Relaxed surfaces of Zr8O3N (C2/m)

Miller indices refer to the conventional cell with roughly a = 10.4 Å, b = 6.6 Å, c = 7.7 Å, beta = 132.2°. A slab's termination, or an adsorbate's site, needn't be the most stable one. Unless it was free, the lattice is the bulk crystal's, which may come from another functional.

A (11-1) slab (2 N, 6 O and 16 Zr atoms), relaxed in r2SCAN with the first 12 atoms held:
24
Lattice="6.1417 0 0 -1.7552 6.3323 0 0 0 22.9041" pbc="T T F"
O 2.536 2.412 6.345
O 1.658 5.584 6.333
Zr 1.507 0.424 6.4
Zr 0.637 3.595 6.394
Zr 4.509 1.253 6.769
Zr 3.637 4.428 6.756
Zr 2.415 2.358 8.784
Zr 1.521 5.568 8.783
N 4.381 1.22 8.974
O 3.504 4.386 8.974
Zr 0.205 0.081 9.163
Zr -0.656 3.204 9.164
Zr 4.104 1.14 11.225
Zr 3.203 4.302 11.258
O 5.226 3.172 11.451
O 4.359 6.312 11.452
Zr 0.22 5.175 11.647
Zr 1.095 2.012 11.66
Zr 5.125 3.15 13.669
Zr 4.246 6.27 13.676
Zr 2.792 0.75 14.043
Zr 1.919 3.971 14.041
N 0.03 5.123 14.022
O 0.927 1.965 14.101

A (11-1) slab (2 N, 6 O and 16 Zr atoms), relaxed in r2SCAN with the first 12 atoms held:
24
Lattice="6.1417 0 0 -1.7552 6.3323 0 0 0 22.9041" pbc="T T F"
Zr 2.833 0.76 6.344
O 0.965 1.972 6.291
Zr 1.958 3.975 6.339
N 0.071 5.132 6.339
Zr 5.162 3.161 6.71
Zr 4.288 6.278 6.706
Zr 0.238 5.175 8.707
Zr 1.137 2.019 8.751
O 0 0 8.935
O -0.878 3.166 8.935
Zr 3.25 4.313 9.12
Zr 4.149 1.157 9.164
Zr 0.249 0.099 11.217
Zr -0.607 3.215 11.219
N 4.419 1.232 11.413
O 3.545 4.392 11.401
Zr 2.443 2.37 11.604
Zr 1.552 5.565 11.605
Zr 4.548 1.261 13.611
Zr 3.68 4.439 13.621
Zr 1.547 0.43 13.986
O 2.581 2.419 14.036
Zr 0.679 3.601 13.995
O 1.701 5.593 14.049

A (11-1) slab with F added as an adsorbate (1 F, 2 N, 6 O and 16 Zr atoms), relaxed in r2SCAN with the first 12 atoms held:
25
Lattice="6.1417 0 0 -1.7552 6.3323 0 0 0 22.9041" pbc="T T F"
O 2.536 2.412 6.345
O 1.658 5.584 6.333
Zr 1.507 0.424 6.4
Zr 0.637 3.595 6.394
Zr 4.509 1.253 6.769
Zr 3.637 4.428 6.756
Zr 2.415 2.358 8.784
Zr 1.521 5.568 8.783
N 4.381 1.22 8.974
O 3.504 4.386 8.974
Zr 0.205 0.081 9.163
Zr -0.656 3.204 9.164
Zr 4.093 1.132 11.219
Zr 3.193 4.295 11.246
O 4.343 6.312 11.443
O 5.246 3.169 11.475
Zr 0.217 5.171 11.635
Zr 1.103 2.01 11.681
Zr 4.225 6.255 13.63
Zr 5.022 3.156 13.656
N 0.001 5.087 13.982
Zr 2.777 0.709 14.063
O 0.857 1.941 14.082
Zr 1.877 3.966 14.079
F 3.379 2.6 15.128

A (11-1) slab with F added as an adsorbate (1 F, 2 N, 6 O and 16 Zr atoms), relaxed in r2SCAN with the first 12 atoms held:
25
Lattice="6.1417 0 0 -1.7552 6.3323 0 0 0 22.9041" pbc="T T F"
Zr 2.833 0.76 6.344
O 0.965 1.972 6.291
Zr 1.958 3.975 6.339
N 0.071 5.132 6.339
Zr 5.162 3.161 6.71
Zr 4.288 6.278 6.706
Zr 0.238 5.175 8.707
Zr 1.137 2.019 8.751
O 0 0 8.935
O -0.878 3.166 8.935
Zr 3.25 4.313 9.12
Zr 4.149 1.157 9.164
Zr 0.267 0.103 11.205
Zr -0.594 3.222 11.21
N 4.415 1.23 11.402
O 3.559 4.394 11.378
Zr 2.436 2.363 11.64
Zr 1.564 5.562 11.607
Zr 4.614 1.281 13.56
Zr 3.726 4.439 13.577
Zr 1.589 0.402 14.028
O 2.672 2.446 14.042
Zr 0.695 3.634 14.024
O 1.702 5.59 14.016
F 0.182 1.762 15.09

A (11-1) slab with H added as an adsorbate (1 H, 2 N, 6 O and 16 Zr atoms), relaxed in r2SCAN with the first 12 atoms held:
25
Lattice="6.1417 0 0 -1.7552 6.3323 0 0 0 22.9041" pbc="T T F"
O 2.536 2.412 6.345
O 1.658 5.584 6.333
Zr 1.507 0.424 6.4
Zr 0.637 3.595 6.394
Zr 4.509 1.253 6.769
Zr 3.637 4.428 6.756
Zr 2.415 2.358 8.784
Zr 1.521 5.568 8.783
N 4.381 1.22 8.974
O 3.504 4.386 8.974
Zr 0.205 0.081 9.163
Zr -0.656 3.204 9.164
Zr 4.103 1.144 11.215
Zr 3.203 4.297 11.251
O 5.226 3.169 11.456
O 4.368 6.318 11.466
Zr 0.224 5.178 11.649
Zr 1.093 2.016 11.661
Zr 5.102 3.156 13.667
Zr 4.206 6.244 13.668
N -0.009 5.132 14.005
Zr 2.765 0.758 14.076
O 0.929 1.97 14.056
Zr 1.907 3.974 14.057
H 2.526 5.83 14.827

A (11-1) slab with H added as an adsorbate (1 H, 2 N, 6 O and 16 Zr atoms), relaxed in r2SCAN with the first 12 atoms held:
25
Lattice="6.1417 0 0 -1.7552 6.3323 0 0 0 22.9041" pbc="T T F"
Zr 2.833 0.76 6.344
O 0.965 1.972 6.291
Zr 1.958 3.975 6.339
N 0.071 5.132 6.339
Zr 5.162 3.161 6.71
Zr 4.288 6.278 6.706
Zr 0.238 5.175 8.707
Zr 1.137 2.019 8.751
O 0 0 8.935
O -0.878 3.166 8.935
Zr 3.25 4.313 9.12
Zr 4.149 1.157 9.164
Zr 0.256 0.107 11.211
Zr -0.601 3.216 11.208
N 4.427 1.237 11.415
O 3.542 4.386 11.402
Zr 2.447 2.368 11.605
Zr 1.556 5.565 11.616
Zr 4.58 1.272 13.61
Zr 3.717 4.451 13.6
Zr 1.569 0.436 14.005
O 2.58 2.422 13.992
Zr 0.698 3.594 14.022
O 1.742 5.599 14.039
H -0.772 4.905 14.778

A (11-1) slab with S added as an adsorbate (2 N, 6 O, 1 S and 16 Zr atoms), relaxed in r2SCAN with the first 12 atoms held:
25
Lattice="6.1417 0 0 -1.7552 6.3323 0 0 0 22.9041" pbc="T T F"
Zr 2.833 0.76 6.344
O 0.965 1.972 6.291
Zr 1.958 3.975 6.339
N 0.071 5.132 6.339
Zr 5.162 3.161 6.71
Zr 4.288 6.278 6.706
Zr 0.238 5.175 8.707
Zr 1.137 2.019 8.751
O 0 0 8.935
O -0.878 3.166 8.935
Zr 3.25 4.313 9.12
Zr 4.149 1.157 9.164
Zr 0.258 0.102 11.216
Zr -0.604 3.226 11.219
N 4.422 1.228 11.412
O 3.525 4.394 11.414
Zr 2.439 2.364 11.593
Zr 1.522 5.559 11.608
Zr 4.607 1.281 13.573
Zr 3.724 4.464 13.616
O 1.827 5.628 13.934
O 2.627 2.419 13.983
Zr 1.57 0.462 14.062
Zr 0.725 3.56 14.078
S -0.915 4.846 15.585

A (11-1) slab with S added as an adsorbate (2 N, 6 O, 1 S and 16 Zr atoms), relaxed in r2SCAN with the first 12 atoms held:
25
Lattice="6.1417 0 0 -1.7552 6.3323 0 0 0 22.9041" pbc="T T F"
O 2.536 2.412 6.345
O 1.658 5.584 6.333
Zr 1.507 0.424 6.4
Zr 0.637 3.595 6.394
Zr 4.509 1.253 6.769
Zr 3.637 4.428 6.756
Zr 2.415 2.358 8.784
Zr 1.521 5.568 8.783
N 4.381 1.22 8.974
O 3.504 4.386 8.974
Zr 0.205 0.081 9.163
Zr -0.656 3.204 9.164
Zr 4.11 1.138 11.227
Zr 3.205 4.303 11.264
O 5.23 3.175 11.451
O 4.376 6.321 11.47
Zr 1.107 2.027 11.64
Zr 0.251 5.184 11.639
Zr 5.088 3.13 13.625
Zr 4.211 6.231 13.693
N -0.026 5.107 13.901
O 0.898 1.954 14.044
Zr 2.76 0.762 14.126
Zr 1.902 3.952 14.124
S 2.694 5.909 15.641
